Relaxed structures: Cu2TeBr6

One point defect at a time was put into Cu2TeBr6: Cu vacancy; Te-on-Cu antisite; Br vacancy. The perfect cell has 36 atoms. Its lattice was held, and the atoms relaxed.

Cu2TeBr6 (R-3), relaxed in r2SCAN+D3(BJ):
{"group": "R-3", "cell": {"a": 6.774, "c": 19.011}, "sites": [["Br", "18f", 0.0058, 0.3473, 0.2495], ["Cu", "6c", 0, 0, 0.257], ["Te", "3a", 0, 0, 0]]}

Cu2TeBr6 (R-3), relaxed in r2SCAN+D4:
{"group": "R-3", "cell": {"a": 6.79, "c": 19.128}, "sites": [["Br", "18f", 0.0046, 0.3462, 0.2499], ["Cu", "6c", 0, 0, 0.2575], ["Te", "3a", 0, 0, 0]]}

A neutral Cu vacancy in Cu2TeBr6 (R-3), 36-atom cell, spin-polarized, relaxed in r2SCAN+D3(BJ):
{"group": "R3", "cell": {"a": 13.549, "c": 19.011}, "sites": [["Br", "9b", 0.0013, 0.3295, 0.7501], ["Br", "9b", 0.0038, 0.8397, 0.417], ["Br", "9b", 0.0045, 0.8303, 0.7516], ["Br", "9b", 0.0055, 0.169, 0.9175], ["Br", "9b", 0.0066, 0.1752, 0.2515], ["Br", "9b", 0.0094, 0.6722, 0.9156], ["Br", "9b", 0.1629, 0.0038, 0.5823], ["Br", "9b", 0.1702, 0.1614, 0.0845], ["Cu", "3a", 0, 0, 0.7436], ["Cu", "9b", 0.0011, 0.5017, 0.7423], ["Cu", "9b", 0.0016, 0.502, 0.2581], ["Te", "3a", 0, 0, 0.0005], ["Te", "9b", 0.0056, 0.5007, 0.9967]]}

A neutral Cu vacancy in Cu2TeBr6 (R-3), 36-atom cell, spin-polarized, relaxed in rVV10:
{"group": "R3", "cell": {"a": 13.683, "c": 19.016}, "sites": [["Br", "9b", 0.0027, 0.8423, 0.4189], ["Br", "9b", 0.0029, 0.1714, 0.2495], ["Br", "9b", 0.0031, 0.3414, 0.4184], ["Br", "9b", 0.0053, 0.8295, 0.7522], ["Br", "9b", 0.0089, 0.1727, 0.9161], ["Br", "9b", 0.0122, 0.676, 0.9143], ["Br", "9b", 0.1604, 0.0036, 0.5806], ["Br", "9b", 0.1718, 0.6784, 0.7534], ["Cu", "3a", 0, 0, 0.7443], ["Cu", "9b", 0.0013, 0.5017, 0.2553], ["Cu", "9b", 0.0016, 0.502, 0.7456], ["Te", "3a", 0, 0, 0.0005], ["Te", "9b", 0.0072, 0.5009, 0.996]]}

A neutral Cu vacancy in Cu2TeBr6 (R-3), 36-atom cell, spin-polarized, relaxed in r2SCAN+D4:
{"group": "R3", "cell": {"a": 13.581, "c": 19.128}, "sites": [["Br", "9b", 0.0008, 0.3296, 0.7496], ["Br", "9b", 0.004, 0.8393, 0.4166], ["Br", "9b", 0.0041, 0.8305, 0.7514], ["Br", "9b", 0.0048, 0.1683, 0.9178], ["Br", "9b", 0.0073, 0.1759, 0.2519], ["Br", "9b", 0.0088, 0.6715, 0.916], ["Br", "9b", 0.1632, 0.0038, 0.5827], ["Br", "9b", 0.1695, 0.1616, 0.0841], ["Cu", "3a", 0, 0, 0.7435], ["Cu", "9b", 0.0008, 0.5015, 0.7418], ["Cu", "9b", 0.0017, 0.5021, 0.2585], ["Te", "3a", 0, 0, 0.0005], ["Te", "9b", 0.0053, 0.5005, 0.9967]]}

A neutral Te-on-Cu antisite in Cu2TeBr6 (R-3), 36-atom cell, relaxed in r2SCAN+D3(BJ):
{"group": "R3", "cell": {"a": 13.549, "c": 19.011}, "sites": [["Br", "9b", 0.0039, 0.6749, 0.2479], ["Br", "9b", 0.0048, 0.1696, 0.9184], ["Br", "9b", 0.0054, 0.8432, 0.413], ["Br", "9b", 0.008, 0.3401, 0.4205], ["Br", "9b", 0.0112, 0.8351, 0.7588], ["Br", "9b", 0.1426, 0.4655, 0.9051], ["Br", "9b", 0.1564, 0.0011, 0.5875], ["Br", "9b", 0.1636, 0.6717, 0.7462], ["Cu", "3a", 0, 0, 0.7562], ["Cu", "9b", 0.0016, 0.5017, 0.2587], ["Cu", "9b", 0.1666, 0.3376, 0.0742], ["Te", "3a", 0, 0, 0.001], ["Te", "3a", 0, 0, 0.2402], ["Te", "9b", 0.1698, 0.8273, 0.3372]]}

A neutral Te-on-Cu antisite in Cu2TeBr6 (R-3), 36-atom cell, relaxed in rVV10:
{"group": "R3", "cell": {"a": 13.683, "c": 19.016}, "sites": [["Br", "9b", 0.001, 0.6749, 0.246], ["Br", "9b", 0.0016, 0.3261, 0.7553], ["Br", "9b", 0.0056, 0.8466, 0.4142], ["Br", "9b", 0.0072, 0.1732, 0.9171], ["Br", "9b", 0.0154, 0.8361, 0.7597], ["Br", "9b", 0.1427, 0.4628, 0.9054], ["Br", "9b", 0.1535, 0.0007, 0.5851], ["Br", "9b", 0.1629, 0.6743, 0.7479], ["Cu", "3a", 0, 0, 0.7577], ["Cu", "9b", 0.002, 0.5023, 0.2557], ["Cu", "9b", 0.1675, 0.338, 0.0766], ["Te", "3a", 0, 0, 0.0009], ["Te", "3a", 0, 0, 0.2403], ["Te", "9b", 0.17, 0.8268, 0.3373]]}

A neutral Te-on-Cu antisite in Cu2TeBr6 (R-3), 36-atom cell, relaxed in r2SCAN+D4:
{"group": "R3", "cell": {"a": 13.581, "c": 19.128}, "sites": [["Br", "9b", 0.0036, 0.6621, 0.915], ["Br", "9b", 0.0044, 0.1692, 0.9187], ["Br", "9b", 0.0051, 0.8426, 0.4124], ["Br", "9b", 0.008, 0.3394, 0.4203], ["Br", "9b", 0.0104, 0.835, 0.7588], ["Br", "9b", 0.1427, 0.4662, 0.9048], ["Br", "9b", 0.1568, 0.001, 0.5883], ["Br", "9b", 0.1638, 0.6713, 0.7458], ["Cu", "3a", 0, 0, 0.7562], ["Cu", "9b", 0.0015, 0.5016, 0.2592], ["Cu", "9b", 0.1665, 0.3373, 0.0738], ["Te", "3a", 0, 0, 0.0008], ["Te", "3a", 0, 0, 0.2399], ["Te", "9b", 0.1697, 0.8274, 0.3373]]}

A neutral Br vacancy in Cu2TeBr6 (R-3), 36-atom cell, spin-polarized, relaxed in r2SCAN+D3(BJ):
35
Lattice="6.7745 3.9112 -6.3369 6.7745 -3.9112 6.3369 0 -7.8225 -6.3369" pbc="T T T"
Br 9.141 -3.891 -7.984
Br 5.57 -5.829 -7.908
Br 5.599 -1.846 -7.945
Cu 6.816 -3.835 -7.681
Te 6.762 -7.766 -6.353
Cu 10.131 -5.778 -4.973
Br 11.442 -3.848 -4.858
Cu 6.733 -0.097 -4.855
Br 11.238 -7.846 -4.797
Cu 3.457 -5.808 -4.823
Br 7.807 -5.762 -4.795
Br 4.38 0.086 -4.753
Br 7.848 1.98 -4.823
Br 4.539 -7.861 -4.714
Br 4.576 -3.782 -4.74
Br 7.821 -2.088 -4.708
Br 1.112 -5.812 -4.598
Br 5.595 -9.821 -1.732
Br 8.931 -3.941 -1.658
Br 8.97 -7.709 -1.647
Br 2.2 -3.962 -1.612
Br 5.713 -1.975 -1.581
Br 12.419 -2.014 -1.618
Cu 10.078 -1.91 -1.554
Br 2.207 0.049 -1.611
Br 8.992 0.155 -1.646
Cu 3.391 -1.96 -1.462
Cu 7.398 -9.018 -0.459
Te 3.571 -5.833 -0.166
Te 13.449 -0.046 -0.076
Te 10.123 -5.808 -0.014
Cu 6.741 -3.802 1.43
Br 7.831 -5.874 1.514
Br 4.413 -3.867 1.549
Br 8 -1.845 1.545

A neutral Br vacancy in Cu2TeBr6 (R-3), 36-atom cell, spin-polarized, relaxed in rVV10:
35
Lattice="6.8416 3.95 -6.3388 6.8416 -3.95 6.3388 0 -7.9 -6.3388" pbc="T T T"
Br 9.239 -3.972 -8.029
Br 5.691 -1.83 -7.976
Br 5.573 -5.894 -7.939
Cu 6.872 -3.89 -7.764
Te 6.832 -7.847 -6.345
Cu 10.235 -5.839 -4.921
Br 11.338 -7.955 -4.758
Cu 3.506 -5.87 -4.765
Br 7.872 -5.783 -4.759
Br 11.599 -3.894 -4.847
Cu 6.806 -0.098 -4.803
Br 7.974 1.995 -4.797
Br 4.568 -7.974 -4.664
Br 4.665 -3.829 -4.71
Br 7.864 -2.141 -4.662
Br 4.415 0.133 -4.721
Br 1.111 -5.844 -4.598
Br 5.602 -9.907 -1.752
Br 9.076 -7.788 -1.7
Br 8.982 -3.969 -1.686
Br 12.558 -2.083 -1.659
Br 9.111 0.191 -1.668
Br 2.183 -3.995 -1.649
Br 5.789 -2.043 -1.59
Cu 10.18 -1.924 -1.613
Br 2.264 0.081 -1.638
Cu 3.43 -1.982 -1.51
Cu 7.421 -9.027 -0.489
Te 3.593 -5.894 -0.172
Te 13.589 -0.058 -0.084
Te 10.23 -5.859 -0.016
Br 7.888 -5.964 1.535
Cu 6.808 -3.842 1.457
Br 4.441 -3.877 1.569
Br 8.116 -1.871 1.587

A neutral Br vacancy in Cu2TeBr6 (R-3), 36-atom cell, spin-polarized, relaxed in r2SCAN+D4:
35
Lattice="6.7903 3.9204 -6.3761 6.7903 -3.9204 6.3761 0 -7.8407 -6.3761" pbc="T T T"
Br 9.16 -3.891 -8.027
Br 5.608 -1.857 -7.987
Br 5.594 -5.84 -7.95
Cu 6.833 -3.841 -7.726
Te 6.779 -7.782 -6.393
Cu 10.157 -5.792 -5.011
Cu 3.466 -5.819 -4.859
Br 11.462 -3.857 -4.893
Cu 6.743 -0.098 -4.891
Br 7.855 1.981 -4.861
Br 4.554 -7.87 -4.751
Br 11.268 -7.858 -4.836
Br 7.832 -5.78 -4.833
Br 4.579 -3.788 -4.779
Br 4.388 0.081 -4.792
Br 7.836 -2.086 -4.736
Br 1.12 -5.828 -4.632
Br 5.621 -9.846 -1.737
Br 8.959 -3.951 -1.663
Br 8.986 -7.726 -1.644
Br 2.215 -3.973 -1.616
Br 5.723 -1.968 -1.586
Br 12.441 -2.014 -1.621
Cu 10.1 -1.916 -1.552
Br 2.207 0.039 -1.615
Br 9.01 0.148 -1.649
Cu 3.4 -1.967 -1.462
Cu 7.425 -9.055 -0.457
Te 3.573 -5.846 -0.158
Te 13.48 -0.048 -0.078
Te 10.145 -5.822 -0.014
Cu 6.756 -3.809 1.431
Br 7.852 -5.88 1.517
Br 8.011 -1.848 1.547
Br 4.427 -3.88 1.554
